Relaxed surfaces of LuIr4B4 (P42/n)

Miller indices refer to the conventional cell with roughly a = 7.6 Å, c = 4.0 Å. A slab's termination, or an adsorbate's site, needn't be the most stable one. Unless it was free, the lattice is the bulk crystal's, which may come from another functional.

A (100) slab (16 B, 16 Ir and 4 Lu atoms), relaxed in RPBE with the first 14 atoms held:
36
Lattice="7.6431 0 0 0 7.9966 0 0 0 22.8831" pbc="T T F"
B 3.619 1.451 10.243
Ir 2.744 3.458 10.208
B 3.619 5.449 10.243
Ir 2.744 7.456 10.208
Ir 0.677 1.459 10.608
Ir 0.677 5.457 10.608
Lu 5.732 2.999 11.442
Lu 5.732 6.997 11.442
Ir 3.145 1.459 12.275
Ir 3.145 5.457 12.275
B 0.203 1.451 12.64
B 0.203 5.449 12.64
Ir 1.078 3.458 12.675
Ir 1.078 7.456 12.675
Lu 1.965 5.462 8.117
Ir 6.8 6.537 8.609
Ir 6.615 2.57 8.832
Ir 4.86 4.627 8.807
B 7.059 4.554 8.926
B 4.304 6.598 8.855
Ir 4.928 0.53 8.971
B 4.378 2.572 8.955
B 7.04 0.545 9.109
B 0.731 7.484 9.612
B 0.644 3.468 9.746
B 3.178 7.466 13.137
B 3.091 3.486 13.271
B 4.425 4.543 13.775
Ir 6.537 4.528 13.912
B 7.086 6.57 13.928
B 4.406 0.556 13.957
B 7.161 2.6 14.028
Ir 6.605 0.629 14.076
Ir 4.849 6.568 14.051
Ir 4.665 2.538 14.274
Lu 1.857 1.464 14.766

A (100) slab with C added as an adsorbate (16 B, 1 C, 16 Ir and 4 Lu atoms), relaxed in RPBE with the first 19 atoms held:
37
Lattice="7.6431 0 0 0 7.9966 0 0 0 22.8831" pbc="T T F"
Lu 1.965 5.462 6.867
Ir 6.8 6.537 7.359
Ir 6.615 2.57 7.582
Ir 4.86 4.627 7.557
B 4.304 6.598 7.605
Ir 4.928 0.53 7.721
B 4.378 2.572 7.705
B 7.059 4.554 7.676
B 7.04 0.545 7.859
B 0.731 7.484 8.362
B 0.644 3.468 8.496
B 3.619 1.451 8.993
Ir 2.744 3.458 8.958
B 3.619 5.449 8.993
Ir 2.744 7.456 8.958
Ir 0.677 1.459 9.358
Ir 0.677 5.457 9.358
Lu 5.732 2.999 10.192
Lu 5.732 6.997 10.192
Ir 3.046 1.46 10.978
Ir 3.022 5.449 11.011
B 0.182 1.486 11.343
Ir 1.046 3.467 11.379
Ir 1.07 7.466 11.424
B 0.293 5.504 11.508
B 3.179 7.453 11.809
B 3.044 3.494 12
B 4.412 4.56 12.429
B 4.376 0.564 12.518
Ir 6.548 0.643 12.729
B 7.113 2.606 12.705
Ir 6.525 4.555 12.652
Ir 4.776 6.571 12.834
Ir 4.663 2.552 12.895
B 7.134 6.478 13.16
Lu 1.783 1.397 13.577
C 0.506 7.497 13.587

A (100) slab with C added as an adsorbate (16 B, 1 C, 16 Ir and 4 Lu atoms), relaxed in RPBE with the first 19 atoms held:
37
Lattice="7.6431 0 0 0 7.9966 0 0 0 22.8831" pbc="T T F"
Lu 1.965 5.462 6.867
Ir 6.8 6.537 7.359
Ir 6.615 2.57 7.582
Ir 4.86 4.627 7.557
B 4.304 6.598 7.605
Ir 4.928 0.53 7.721
B 4.378 2.572 7.705
B 7.059 4.554 7.676
B 7.04 0.545 7.859
B 0.731 7.484 8.362
B 0.644 3.468 8.496
B 3.619 1.451 8.993
Ir 2.744 3.458 8.958
B 3.619 5.449 8.993
Ir 2.744 7.456 8.958
Ir 0.677 1.459 9.358
Ir 0.677 5.457 9.358
Lu 5.732 2.999 10.192
Lu 5.732 6.997 10.192
Ir 3.12 1.462 10.987
Ir 3.047 5.398 11.046
B 0.175 1.446 11.369
Ir 1.068 3.428 11.406
Ir 1.083 7.485 11.358
B 0.404 5.468 11.491
B 3.224 7.46 11.667
B 3.088 3.401 12.043
B 4.382 4.546 12.489
Ir 6.474 4.571 12.543
B 7.077 2.591 12.643
B 7.175 6.557 12.614
Ir 4.728 6.667 12.831
Ir 6.654 0.539 12.909
Ir 4.679 2.493 13.086
Lu 1.738 1.459 13.588
B 4.927 0.463 14.055
C 3.78 1.25 14.49

A (100) slab (16 B, 16 Ir and 4 Lu atoms), relaxed in RPBE with the first 19 atoms held:
36
Lattice="7.6431 0 0 0 7.9966 0 0 0 22.8831" pbc="T T F"
Lu 1.965 5.462 6.867
Ir 6.8 6.537 7.359
Ir 6.615 2.57 7.582
Ir 4.86 4.627 7.557
B 4.304 6.598 7.605
Ir 4.928 0.53 7.721
B 4.378 2.572 7.705
B 7.059 4.554 7.676
B 7.04 0.545 7.859
B 0.731 7.484 8.362
B 0.644 3.468 8.496
B 3.619 1.451 8.993
Ir 2.744 3.458 8.958
B 3.619 5.449 8.993
Ir 2.744 7.456 8.958
Ir 0.677 1.459 9.358
Ir 0.677 5.457 9.358
Lu 5.732 2.999 10.192
Lu 5.732 6.997 10.192
Ir 3.064 1.447 10.958
Ir 3.039 5.432 11.03
B 0.175 1.426 11.389
Ir 1.073 3.424 11.386
Ir 1.106 7.48 11.405
B 0.412 5.479 11.541
B 3.239 7.511 11.843
B 3.106 3.435 11.944
B 4.404 4.515 12.478
Ir 6.523 4.512 12.569
B 7.115 2.57 12.729
B 7.078 6.543 12.661
Ir 4.818 6.545 12.773
Ir 6.625 0.578 12.883
Ir 4.681 2.489 12.963
B 4.46 0.5 13.111
Lu 1.852 1.439 13.501
